Relaxed structures from a DFT study of the aqueous cleavage of the Si-C bond of Si(OH)3-CH2SiH3 (a cluster model of SiC or SiCO) by water; 2 further explicit waters

They can include metastable forms and fragments. Learned potentials proposed many of the starting structures.

The reactants' complex (1 C, 14 H, 6 O and 2 Si atoms, singlet), relaxed in B3LYP-D4 in a continuum of water:
23
pbc="F F F"
O -1.195 -0.199 -0.397
Si 0.235 -0.706 0.222
O 1.32 -0.554 -1.038
O 0.738 0.209 1.486
C 0.075 -2.454 0.79
Si -1.152 -2.81 2.162
O 1.017 1.497 -2.881
O -0.949 2.392 -1.25
O 0.508 2.875 1.04
H 1.167 0.716 -2.299
H 2.257 -0.708 -0.845
H 0.723 1.196 1.372
H 1.069 -2.797 1.128
H -0.195 -3.076 -0.082
H -0.793 -2.075 3.403
H -1.171 -4.262 2.479
H -2.527 -2.408 1.767
H 0.731 1.129 -3.731
H -0.016 2.85 0.204
H -0.293 2.192 -1.968
H -1.639 2.944 -1.647
H 1.339 3.315 0.805
H -1.248 0.734 -0.72

The products' complex (1 C, 14 H, 6 O and 2 Si atoms, singlet), relaxed in B3LYP-D4 in a continuum of water:
23
pbc="F F F"
O -0.669 -1.539 0.115
Si -1.504 -0.69 1.226
O -0.894 0.799 1.491
O -3.058 -0.53 0.734
C 0.782 1.344 -1.764
Si -0.809 0.865 -2.617
O 1.777 0.872 1.829
O 2.06 -1.444 0.309
O -1.535 -1.599 2.596
H 0.317 -1.536 0.152
H 0.977 0.68 -0.909
H -3.237 0.039 -0.03
H 0.727 2.38 -1.392
H 1.631 1.271 -2.462
H -0.763 -0.539 -3.105
H -1.979 0.998 -1.71
H -1.062 1.742 -3.794
H 0.084 0.878 1.656
H 2.051 0.709 2.744
H 2.532 -1.326 -0.531
H 2.011 0.05 1.34
H 2.466 -2.222 0.723
H -1.906 -1.202 3.398

An intermediate (1 C, 14 H, 6 O and 2 Si atoms, singlet), relaxed in B3LYP-D4 in a continuum of water:
23
pbc="F F F"
O -1.002 -0.832 -0.18
Si 0.365 -0.808 -0.902
O 0.543 -0.379 -2.442
O 1.599 -1.757 -0.503
C 0.844 0.696 2.484
Si 0.79 1.656 0.902
O -1.446 1.049 -3.416
O 1.681 -2.825 1.91
O -2.965 0.675 -1.19
H -1.221 1.989 -3.498
H -0.186 0.181 -2.857
H 1.616 -2.172 0.41
H 0.709 1.388 3.332
H 0.046 -0.061 2.515
H 1.11 0.711 -0.266
H -0.517 2.247 0.556
H 1.882 2.647 0.765
H -3.737 0.111 -1.342
H -2.091 0.997 -2.662
H 1.338 -2.188 2.558
H 1.82 0.196 2.596
H -2.281 0.081 -0.768
H 1.103 -3.6 1.997

An intermediate (1 C, 14 H, 6 O and 2 Si atoms, singlet), relaxed in B3LYP-D4 in a continuum of water:
23
pbc="F F F"
O -0.343 -0.336 1.506
Si -1.259 0.378 0.21
O -2.922 0.108 -0.013
O -1.546 1.715 1.358
C -0.354 1.447 -1.06
Si 1.468 1.658 -0.723
O 1.292 -2.442 -0.961
O 1.399 -2.059 1.513
O -0.945 -1.163 -0.649
H -0.246 0.27 2.256
H -3.466 0.774 0.432
H -1.888 2.517 0.94
H -0.789 2.461 -1.087
H -0.452 1.016 -2.071
H 2.114 2.553 -1.724
H 2.193 0.36 -0.772
H 1.711 2.256 0.617
H 1.469 -2.309 0.497
H 1.943 -1.882 -1.414
H 1.095 -2.847 1.996
H 0.606 -1.308 1.538
H 0.429 -1.91 -0.957
H -1.508 -1.255 -1.43
